Relaxed structures: Pnma Cr3C(001) on Ibam Ba2ZnAs2(110)

3 cells of Cr3C(001) on 2 of Ba2ZnAs2(110), with [010] along [001]; the film is strained by −0.2% and −3.0% in the plane and +2.3% along its normal. The learned potential PET-MAD placed the film on the substrate, for up to three pairs of terminations. DFT then relaxed up to 6 Å on each side of the interface, with the rest of the substrate held and the rest of the film rigid, and the same atoms of each slab alone.

The interface (32 As, 32 Ba, 36 C, 108 Cr and 16 Zn atoms), relaxed in r2SCAN+rVV10:
224
Lattice="6.543 0 0 0 15.0958 0 0 0 51.2" pbc="T T F"
Ba 6.538 1.226 6.608
Ba 3.267 8.774 6.608
As 3.27 1.229 7.277
As 6.541 8.777 7.277
Ba 3.269 4.401 8.147
Ba 6.541 11.948 8.147
As 6.539 3.68 8.582
As 3.268 11.228 8.582
Zn 1.689 1.819 9.198
Zn 4.849 1.82 9.202
Zn 1.578 9.368 9.202
Zn 4.96 9.367 9.198
As 3.271 7.455 9.663
As 6.542 15.003 9.663
Ba 6.54 6.683 10.033
Ba 3.269 14.231 10.033
As 3.269 2.52 11.05
As 6.541 10.068 11.05
Ba 0 2.568 11.849
Ba 3.272 10.116 11.849
Ba 3.272 5.565 12.536
Ba 0 13.113 12.536
As 0 5.617 13.363
As 3.272 13.165 13.363
Ba 3.272 1.344 14.24
Ba 0 8.892 14.24
As 0 0.643 14.68
As 3.272 8.191 14.68
Zn 1.636 6.272 15.255
Zn 4.907 6.272 15.255
Zn 1.636 13.82 15.255
Zn 4.907 13.82 15.255
As 3.272 4.354 15.829
As 0 11.902 15.829
Ba 0 3.653 16.269
Ba 3.272 11.201 16.269
As 0 6.928 17.146
As 3.272 14.476 17.146
Ba 3.272 6.98 17.973
Ba 0 14.528 17.973
Ba 3.272 2.429 18.66
Ba 0 9.977 18.66
As 0 2.481 19.487
As 3.272 10.029 19.487
Ba 0 5.755 20.364
Ba 3.272 13.303 20.364
As 3.272 5.054 20.805
As 0 12.602 20.805
Zn 1.636 3.136 21.379
Zn 4.907 3.136 21.379
Zn 1.636 10.684 21.379
Zn 4.907 10.684 21.379
As 3.272 1.218 21.953
As 0 8.766 21.953
Ba 0 0.517 22.394
Ba 3.272 8.065 22.394
As 0 3.791 23.271
As 3.272 11.339 23.271
Ba 3.272 3.844 24.097
Ba 0 11.392 24.097
Ba 0 6.84 24.785
Ba 3.272 14.388 24.785
As 0.029 14.42 25.49
As 3.127 6.963 25.733
Ba 6.337 2.405 26.626
Ba 3.268 10.209 26.566
As 2.975 2.09 26.85
As 6.439 9.47 27.163
Zn 4.929 7.452 27.281
Zn 1.409 7.535 27.472
Zn 1.601 14.797 27.511
Zn 5.37 14.037 27.578
As 6.363 5.56 27.91
As 3.256 13.035 27.92
Ba 2.962 4.883 28.757
As 0.065 -0.001 29.491
Ba 0.81 11.799 29.703
Ba 3.522 0.979 29.756
As 3.02 8.537 30.105
Ba 6.189 7.655 30.215
C 1.958 9.523 31.401
C 2.213 4.414 31.52
C 2.284 14.439 31.599
Cr 0.26 14.571 32.127
Cr 0.305 4.461 32.346
Cr 4.08 9.499 32.287
C 5.452 10.836 32.302
C 5.409 0.751 32.399
Cr 4.08 4.436 32.365
C 5.462 5.782 32.356
Cr 2.193 7.872 32.447
Cr 0.268 9.497 32.444
Cr 4.093 14.461 32.448
Cr 2.177 2.846 32.497
Cr 2.174 12.907 32.553
Cr 2.107 0.366 33.222
Cr 0.19 1.883 33.189
Cr 4.146 1.883 33.214
Cr 2.191 5.378 33.242
Cr 4.16 6.899 33.207
Cr 2.223 10.41 33.185
Cr 0.214 11.928 33.211
Cr 4.182 11.945 33.203
Cr 0.226 6.889 33.263
C 5.46 3.376 33.511
C 5.414 8.41 33.529
C 5.53 13.443 33.488
C 2.17 2.121 34.325
C 2.182 7.159 34.283
C 2.187 12.155 34.339
Cr 5.478 0.097 34.535
Cr 0.894 3.705 34.623
Cr 3.457 3.705 34.635
Cr 5.443 5.148 34.552
Cr 3.439 8.735 34.619
Cr 5.434 10.18 34.559
Cr 0.901 13.764 34.636
Cr 3.437 13.76 34.642
Cr 0.901 8.726 34.652
Cr 5.447 2.663 35.417
Cr 5.43 7.701 35.433
Cr 5.443 12.727 35.41
Cr 0.905 1.166 35.496
Cr 3.458 1.162 35.498
Cr 0.908 6.2 35.502
Cr 3.452 6.204 35.486
Cr 0.898 11.223 35.505
Cr 3.457 11.219 35.493
C 2.177 4.66 35.883
C 2.18 9.687 35.893
C 2.178 14.724 35.888
C 5.458 0.912 36.417
C 5.455 5.946 36.429
C 5.453 10.981 36.43
Cr 2.187 2.917 36.898
Cr 0.151 4.395 36.891
Cr 4.208 4.409 36.897
Cr 2.189 7.952 36.91
Cr 0.146 9.429 36.893
Cr 4.209 9.433 36.902
Cr 2.182 12.981 36.904
Cr 0.15 14.45 36.891
Cr 4.214 14.468 36.891
Cr 2.163 0.414 37.72
Cr 0.169 1.9 37.713
Cr 4.21 1.862 37.738
Cr 2.163 5.446 37.72
Cr 0.169 6.933 37.713
Cr 4.21 6.894 37.738
Cr 2.163 10.477 37.72
Cr 4.21 11.926 37.738
Cr 0.169 11.964 37.713
C 5.439 3.425 38.163
C 5.439 8.457 38.163
C 5.439 13.489 38.163
C 2.21 2.134 38.75
C 2.21 7.166 38.75
C 2.21 12.198 38.75
Cr 5.491 0.113 39.191
Cr 0.934 3.656 39.197
Cr 3.437 3.699 39.172
Cr 5.491 5.144 39.191
Cr 0.934 8.688 39.197
Cr 3.437 8.731 39.172
Cr 5.491 10.176 39.191
Cr 0.934 13.72 39.197
Cr 3.437 13.763 39.172
Cr 0.937 1.167 40.035
Cr 3.449 1.165 40.037
Cr 5.462 2.629 40.007
Cr 0.937 6.199 40.035
Cr 3.449 6.197 40.037
Cr 5.462 7.661 40.007
Cr 0.937 11.231 40.035
Cr 3.449 11.228 40.037
Cr 5.462 12.693 40.007
C 2.192 4.647 40.458
C 2.192 9.679 40.458
C 2.192 14.711 40.458
C 5.46 0.935 41.038
C 5.46 5.967 41.038
C 5.46 10.999 41.038
Cr 2.203 2.914 41.461
Cr 0.155 4.385 41.479
Cr 4.239 4.385 41.478
Cr 2.203 7.946 41.461
Cr 0.155 9.417 41.479
Cr 4.239 9.417 41.478
Cr 2.203 12.978 41.461
Cr 0.155 14.449 41.479
Cr 4.239 14.449 41.478
Cr 2.195 0.427 42.296
Cr 2.195 5.459 42.296
Cr 2.195 10.491 42.296
Cr 0.188 1.868 42.365
Cr 4.203 1.879 42.378
Cr 0.188 6.9 42.365
Cr 4.203 6.911 42.378
Cr 0.188 11.932 42.365
Cr 4.203 11.943 42.378
C 5.464 3.458 42.806
C 5.464 8.49 42.806
C 5.464 13.522 42.806
C 2.217 2.179 43.347
C 2.217 7.21 43.347
C 2.217 12.242 43.347
Cr 0.919 3.713 43.696
Cr 3.462 3.798 43.71
Cr 0.919 8.745 43.696
Cr 3.462 8.83 43.71
Cr 0.919 13.777 43.696
Cr 3.462 13.862 43.71
Cr 5.502 0.17 43.851
Cr 5.502 5.202 43.851
Cr 5.502 10.234 43.851
Cr 0.965 0.941 44.405
Cr 3.535 1.034 44.429
Cr 0.965 5.973 44.405
Cr 3.535 6.065 44.429
Cr 0.965 11.004 44.405
Cr 3.535 11.097 44.429
Cr 5.477 2.573 44.557
Cr 5.477 7.605 44.557
Cr 5.477 12.637 44.557

The strained slab of Pnma Cr3C(001) alone (36 C and 108 Cr atoms), relaxed in r2SCAN+rVV10:
144
Lattice="6.543 0 0 0 15.0958 0 0 0 26.88" pbc="T T F"
C 2.166 4.343 7.042
C 2.166 9.375 7.042
C 2.166 14.407 7.042
C 5.438 0.706 7.774
Cr 2.166 2.677 7.787
Cr 0.285 4.417 7.785
Cr 4.048 4.417 7.784
C 5.438 5.738 7.774
Cr 2.166 7.71 7.787
Cr 0.284 9.449 7.785
Cr 4.048 9.449 7.784
C 5.438 10.77 7.774
Cr 2.166 12.741 7.787
Cr 0.285 14.481 7.785
Cr 4.048 14.481 7.784
Cr 0.178 1.838 8.602
Cr 4.154 1.836 8.603
Cr 0.178 6.87 8.602
Cr 4.154 6.868 8.603
Cr 0.178 11.902 8.602
Cr 4.154 11.9 8.603
Cr 2.166 0.31 8.684
Cr 2.166 5.342 8.684
Cr 2.166 10.373 8.684
C 5.437 3.338 8.912
C 5.437 8.37 8.912
C 5.437 13.402 8.912
C 2.168 2.087 9.672
C 2.168 7.119 9.672
C 2.168 12.151 9.672
Cr 5.439 0.086 9.96
Cr 0.883 3.66 10.021
Cr 3.449 3.662 10.017
Cr 5.439 5.118 9.96
Cr 0.883 8.692 10.021
Cr 3.449 8.694 10.017
Cr 5.439 10.15 9.96
Cr 0.883 13.724 10.021
Cr 3.449 13.726 10.017
Cr 5.436 2.64 10.82
Cr 5.436 7.672 10.82
Cr 5.436 12.704 10.82
Cr 0.893 1.157 10.897
Cr 3.441 1.158 10.902
Cr 0.893 6.188 10.897
Cr 3.441 6.19 10.902
Cr 0.893 11.22 10.897
Cr 3.441 11.222 10.902
C 2.167 4.643 11.262
C 2.167 9.675 11.262
C 2.167 14.706 11.262
C 5.445 0.89 11.83
C 5.445 5.922 11.83
C 5.445 10.954 11.83
Cr 2.176 2.909 12.304
Cr 0.142 4.372 12.276
Cr 4.198 4.381 12.279
Cr 2.176 7.941 12.304
Cr 0.142 9.404 12.276
Cr 4.198 9.412 12.279
Cr 2.176 12.973 12.304
Cr 0.142 14.436 12.276
Cr 4.198 14.444 12.279
Cr 2.152 0.398 13.113
Cr 4.199 1.846 13.131
Cr 0.158 1.885 13.106
Cr 2.152 5.43 13.113
Cr 0.158 6.917 13.106
Cr 4.199 6.878 13.131
Cr 2.152 10.462 13.113
Cr 0.158 11.949 13.106
Cr 4.199 11.91 13.131
C 5.428 3.409 13.556
C 5.428 8.441 13.556
C 5.428 13.473 13.556
C 2.199 2.118 14.143
C 2.199 7.15 14.143
C 2.199 12.182 14.143
Cr 5.481 0.097 14.584
Cr 0.923 3.64 14.59
Cr 3.426 3.683 14.566
Cr 5.481 5.129 14.584
Cr 0.923 8.672 14.59
Cr 3.426 8.715 14.566
Cr 5.481 10.161 14.584
Cr 0.923 13.704 14.59
Cr 3.426 13.747 14.566
Cr 3.438 1.149 15.43
Cr 0.926 1.152 15.428
Cr 5.451 2.613 15.4
Cr 0.926 6.184 15.428
Cr 3.438 6.181 15.43
Cr 5.451 7.645 15.4
Cr 0.926 11.216 15.428
Cr 3.438 11.213 15.43
Cr 5.451 12.677 15.4
C 2.181 4.631 15.851
C 2.181 9.663 15.851
C 2.181 14.695 15.851
C 5.449 0.919 16.432
C 5.449 5.951 16.432
C 5.449 10.983 16.432
Cr 2.192 2.898 16.854
Cr 0.144 4.369 16.872
Cr 4.229 4.369 16.871
Cr 2.192 7.93 16.854
Cr 0.144 9.401 16.872
Cr 4.229 9.401 16.871
Cr 2.192 12.962 16.854
Cr 0.144 14.433 16.872
Cr 4.229 14.433 16.871
Cr 2.184 0.412 17.689
Cr 2.184 5.444 17.689
Cr 2.184 10.476 17.689
Cr 0.177 1.852 17.758
Cr 4.192 1.863 17.771
Cr 0.177 6.884 17.758
Cr 4.192 6.895 17.771
Cr 0.177 11.916 17.758
Cr 4.192 11.927 17.771
C 5.453 3.442 18.199
C 5.453 8.474 18.199
C 5.453 13.506 18.199
C 2.206 2.163 18.74
C 2.206 7.195 18.74
C 2.206 12.227 18.74
Cr 0.908 3.698 19.089
Cr 3.451 3.782 19.103
Cr 0.908 8.73 19.089
Cr 3.451 8.814 19.103
Cr 0.908 13.761 19.089
Cr 3.451 13.846 19.103
Cr 5.491 0.154 19.244
Cr 5.491 5.186 19.244
Cr 5.491 10.218 19.244
Cr 0.955 0.925 19.798
Cr 3.524 1.018 19.822
Cr 0.955 5.957 19.798
Cr 3.524 6.05 19.822
Cr 0.955 10.989 19.798
Cr 3.524 11.082 19.822
Cr 5.466 2.557 19.95
Cr 5.466 7.589 19.95
Cr 5.466 12.621 19.95
